Relaxed surfaces of Nb2C4Ti2AsHf (R-3m)

Miller indices refer to the conventional cell with roughly a = 3.2 Å, c = 82.3 Å. A slab's termination, or an adsorbate's site, needn't be the most stable one. Unless it was free, the lattice is the bulk crystal's, which may come from another functional.

A (0001) slab with As2C2NbTi2 beyond the crystal's formula (As4C10Hf2Nb5Ti6), relaxed in r2SCAN:
27
Lattice="3.2148 0 0 -1.6074 2.7841 0 0 0 50.7595" pbc="T T F"
As 0 0 7.262
Ti 0 1.856 9.311
C 1.607 0.928 10.367
Nb 0 0 11.696
C 0 1.856 12.996
Ti 1.607 0.928 14.068
As 0 0 15.891
Ti 1.607 0.928 17.719
C 0 1.856 18.796
Nb 0 0 20.106
C 1.607 0.928 21.396
Hf 0 1.856 22.723
C 0 0 24.1
Nb 1.607 0.928 25.38
C 0 1.856 26.659
Hf 0 0 28.036
C 1.607 0.928 29.364
Nb 0 1.856 30.654
C 0 0 31.963
Ti 1.607 0.928 33.041
As 0 1.856 34.869
Ti 1.607 0.928 36.691
C 0 0 37.763
Nb 0 1.856 39.064
C 1.607 0.928 40.392
Ti 0 0 41.448
As 0 1.856 43.498

A (0001) slab with AsC2HfNb beyond the crystal's formula (As4C14Hf4Nb7Ti6), relaxed in r2SCAN:
35
Lattice="3.2148 0 0 -1.6074 2.7841 0 0 0 61.3348" pbc="T T F"
As 0 0 7.278
Ti 1.607 0.928 9.31
C 0 1.856 10.391
Nb 0 0 11.71
C 1.607 0.928 12.995
Hf 0 1.856 14.344
C 0 0 15.7
Nb 1.607 0.928 16.991
C 0 1.856 18.268
Hf 0 0 19.639
C 1.607 0.928 20.971
Nb 0 1.856 22.261
C 0 0 23.57
Ti 1.607 0.928 24.65
As 0 1.856 26.47
Ti 1.607 0.928 28.294
C 0 0 29.355
Nb 0 1.856 30.667
C 1.607 0.928 31.98
Ti 0 0 33.041
As 0 1.856 34.865
Ti 0 0 36.685
C 1.607 0.928 37.765
Nb 0 1.856 39.073
C 0 0 40.364
Hf 1.607 0.928 41.695
C 0 1.856 43.067
Nb 0 0 44.344
C 1.607 0.928 45.635
Hf 0 1.856 46.991
C 0 0 48.34
Nb 1.607 0.928 49.624
C 0 1.856 50.943
Ti 0 0 52.024
As 1.607 0.928 54.057

A (0001) slab with As2C4Nb2Ti4 beyond the crystal's formula (As6C20Hf4Nb10Ti12), relaxed in r2SCAN:
52
Lattice="3.2148 0 0 0 5.5682 0 0 0 50.7595" pbc="T T F"
As 0 0.183 7.446
Ti 1.607 4.695 9.317
Ti 0 1.796 9.373
C 0 3.726 10.333
C 1.607 0.923 10.393
Nb 1.607 2.809 11.695
Nb 0 5.557 11.719
C 0 1.867 12.996
C 1.607 4.643 13.012
Ti 1.607 0.935 14.073
Ti 0 3.719 14.071
As 0 0.008 15.891
As 1.607 2.79 15.892
Ti 1.607 0.934 17.717
Ti 0 3.717 17.717
C 0 1.862 18.795
C 1.607 4.645 18.795
Nb 0 0.006 20.102
Nb 1.607 2.79 20.104
C 1.607 0.932 21.395
C 0 3.716 21.395
Hf 0 1.858 22.723
Hf 1.607 4.643 22.723
C 0 0.002 24.099
C 1.607 2.786 24.099
Nb 1.607 0.928 25.38
Nb 0 3.712 25.38
C 0 1.854 26.66
C 1.607 4.639 26.661
Hf 1.607 2.782 28.036
Hf 0 5.566 28.036
C 1.607 0.924 29.365
C 0 3.708 29.365
Nb 0 1.85 30.657
Nb 1.607 4.634 30.656
C 1.607 2.779 31.964
C 0 5.562 31.965
Ti 1.607 0.922 33.042
Ti 0 3.707 33.043
As 0 1.848 34.868
As 1.607 4.634 34.867
Ti 1.607 0.922 36.687
Ti 0 3.706 36.689
C 1.607 2.782 37.747
C 0 5.558 37.763
Nb 0 1.867 39.041
Nb 1.607 4.616 39.065
C 1.607 0.933 40.367
C 0 3.698 40.427
Ti 0 0.06 41.386
Ti 1.607 2.73 41.442
As 0 1.674 43.314

A (0001) slab with C2NbTi2 beyond the crystal's formula (As2C10Hf2Nb5Ti6), relaxed in r2SCAN:
25
Lattice="3.2148 0 0 -1.6074 2.7841 0 0 0 47.1135" pbc="T T F"
Ti 0 0 7.569
C 0 1.856 8.52
Nb 1.607 0.928 9.903
C 0 0 11.192
Ti 0 1.856 12.251
As 1.607 0.928 14.075
Ti 0 1.856 15.898
C 0 0 16.974
Nb 1.607 0.928 18.285
C 0 1.856 19.574
Hf 0 0 20.901
C 1.607 0.928 22.279
Nb 0 1.856 23.557
C 0 0 24.835
Hf 1.607 0.928 26.212
C 0 1.856 27.539
Nb 0 0 28.828
C 1.607 0.928 30.139
Ti 0 1.856 31.215
As 0 0 33.038
Ti 0 1.856 34.863
C 1.607 0.928 35.921
Nb 0 0 37.211
C 0 1.856 38.593
Ti 1.607 0.928 39.544
